Relaxed surfaces of ScTi2Sn (Cmcm)

Miller indices refer to the conventional cell with roughly a = 6.1 Å, b = 10.5 Å, c = 4.9 Å. A slab's termination, or an adsorbate's site, needn't be the most stable one. Unless it was free, the lattice is the bulk crystal's, which may come from another functional.

A (010) slab (4 Sc, 4 Sn and 8 Ti atoms), relaxed in r2SCAN+rVV10:
16
Lattice="4.8366 0 0 0 5.9342 0 0 0 24.2492" pbc="T T F"
Sc 1.209 0 7.363
Sn 1.209 2.967 7.656
Ti 3.627 1.447 8.569
Ti 3.627 4.487 8.569
Ti 1.209 1.426 10.178
Ti 1.209 4.508 10.178
Sn 3.627 2.967 11.141
Sc 3.627 0 11.348
Sc 1.209 2.967 12.901
Sn 1.209 0 13.108
Ti 3.627 1.541 14.071
Ti 3.627 4.393 14.071
Ti 1.209 1.52 15.68
Ti 1.209 4.414 15.68
Sn 3.627 0 16.593
Sc 3.627 2.967 16.887

A (041) slab (10 Sc, 10 Sn and 20 Ti atoms), relaxed in r2SCAN+rVV10:
40
Lattice="5.9342 0 0 -2.9671 11.1173 0 0 0 24.8739" pbc="T T F"
Sn 0 0.825 7.437
Sc 2.967 0.533 7.516
Sc 2.967 8.999 7.637
Ti -1.54 6.176 7.703
Ti 1.54 6.176 7.703
Ti 1.49 3.311 7.902
Ti 4.444 3.311 7.902
Sn 0 8.708 7.867
Sn 0 4.961 9.901
Ti -1.485 10.414 9.914
Ti 1.485 10.414 9.914
Sc 2.967 4.894 10.034
Ti -1.511 7.554 10.107
Ti 1.511 7.554 10.107
Sn 2.967 1.889 10.238
Sc 0 1.996 10.179
Sn 0 9.15 12.173
Sc 2.967 9.113 12.288
Ti 1.466 3.547 12.371
Ti 4.468 3.547 12.371
Ti 1.466 0.661 12.504
Ti 4.468 0.661 12.504
Sc 0 6.212 12.586
Sn 2.967 6.175 12.701
Sn 2.967 2.32 14.636
Sc 0 2.212 14.695
Ti -1.456 7.771 14.767
Ti 1.456 7.771 14.767
Sc 0 10.431 14.84
Ti 1.481 4.912 14.96
Ti 4.453 4.912 14.96
Sn 2.967 10.364 14.973
Ti 1.49 0.897 16.972
Ti 4.444 0.897 16.972
Sn 2.967 6.617 17.007
Sc 0 6.327 17.237
Ti -1.427 9.15 17.171
Ti 1.427 9.15 17.171
Sn 0 3.384 17.437
Sc 2.967 3.675 17.358

A (061) slab (12 Sc, 12 Sn and 24 Ti atoms), relaxed in r2SCAN+rVV10:
48
Lattice="5.9342 0 0 -2.9671 15.5099 0 0 0 24.5007" pbc="T T F"
Sc 2.967 12.97 7.371
Sn 0 12.709 7.628
Ti -1.546 10.177 7.843
Ti 1.546 10.177 7.843
Sn 0 4.755 8.373
Ti 1.517 7.295 8.438
Ti 4.417 7.295 8.438
Sc 2.967 4.523 8.498
Sc 0 1.826 8.936
Sn 2.967 1.662 9.284
Ti -1.543 14.613 9.373
Ti 1.543 14.613 9.373
Ti -1.53 11.828 9.971
Ti 1.53 11.828 9.971
Sn 0 9.235 10.154
Sc 2.967 9.142 10.312
Sc 0 6.328 10.906
Ti 1.483 3.645 11.034
Ti 4.451 3.645 11.034
Sn 2.967 6.239 11.007
Ti 1.417 0.844 11.655
Ti 4.517 0.844 11.655
Sn 0 13.721 11.756
Sc 2.967 13.678 11.928
Sc 0 10.881 12.574
Sn 2.967 10.839 12.745
Ti -1.417 8.206 12.847
Ti 1.417 8.206 12.847
Sn 2.967 2.811 13.494
Ti 1.484 5.405 13.468
Ti 4.451 5.405 13.468
Sc 0 2.722 13.595
Sc 0 15.418 14.19
Sn 2.967 15.325 14.347
Ti -1.437 12.732 14.53
Ti 1.437 12.732 14.53
Ti -1.424 9.946 15.129
Ti 1.424 9.946 15.129
Sn 2.967 7.387 15.217
Sc 0 7.224 15.565
Sc 2.967 4.527 16.003
Ti 1.517 1.754 16.063
Ti 4.417 1.754 16.063
Sn 0 4.294 16.128
Ti -1.421 14.383 16.658
Ti 1.421 14.383 16.658
Sn 2.967 11.851 16.873
Sc 0 11.59 17.13

A (031) slab (16 Sc, 16 Sn and 32 Ti atoms), relaxed in r2SCAN+rVV10:
64
Lattice="5.9342 0 0 0 18.1834 0 0 0 26.336" pbc="T T F"
Ti 1.426 17.744 7.65
Ti 4.509 17.744 7.65
Sc 0 2.331 7.857
Sn 0 5.237 8.044
Sn 2.967 1.978 8.057
Sc 2.967 4.938 8.118
Ti 1.514 7.611 8.85
Ti 4.42 7.611 8.85
Ti 1.53 10.443 9.046
Ti 4.404 10.443 9.046
Sc 2.967 13.168 9.348
Sn 0 12.906 9.534
Sn 2.967 16.136 9.533
Sc 0 15.855 9.564
Ti 1.438 0.451 10.079
Ti 4.496 0.451 10.079
Ti 1.467 3.358 10.306
Ti 4.468 3.358 10.306
Sc 0 5.994 10.921
Sn 2.967 5.886 10.984
Sn 0 8.964 11.061
Sc 2.967 8.886 11.184
Ti 1.502 11.496 11.633
Ti 4.433 11.496 11.633
Ti 1.512 14.35 11.781
Ti 4.422 14.35 11.781
Sn 2.967 1.789 12.34
Sn 0 16.928 12.42
Sc 2.967 17.005 12.362
Sc 0 1.741 12.46
Ti 1.464 4.349 13.037
Ti 4.47 4.349 13.037
Ti 1.465 7.23 13.3
Ti 4.47 7.23 13.3
Sc 0 9.837 13.876
Sn 0 12.834 13.917
Sn 2.967 9.789 13.997
Sc 2.967 12.756 13.975
Ti 1.512 15.411 14.556
Ti 4.422 15.411 14.556
Ti 1.501 0.082 14.704
Ti 4.433 0.082 14.704
Sc 2.967 2.692 15.152
Sn 0 2.614 15.275
Sc 0 5.585 15.416
Sn 2.967 5.693 15.353
Ti 1.466 8.22 16.031
Ti 4.468 8.22 16.031
Ti 1.438 11.127 16.258
Ti 4.496 11.127 16.258
Sn 2.967 13.626 16.804
Sc 0 13.907 16.773
Sn 0 16.855 16.802
Sc 2.967 16.594 16.989
Ti 1.53 1.135 17.29
Ti 4.404 1.135 17.29
Ti 1.515 3.967 17.487
Ti 4.419 3.967 17.487
Sc 2.967 6.64 18.219
Sn 0 6.341 18.293
Sn 2.967 9.6 18.28
Sc 0 9.247 18.48
Ti 1.426 12.017 18.687
Ti 4.509 12.017 18.687
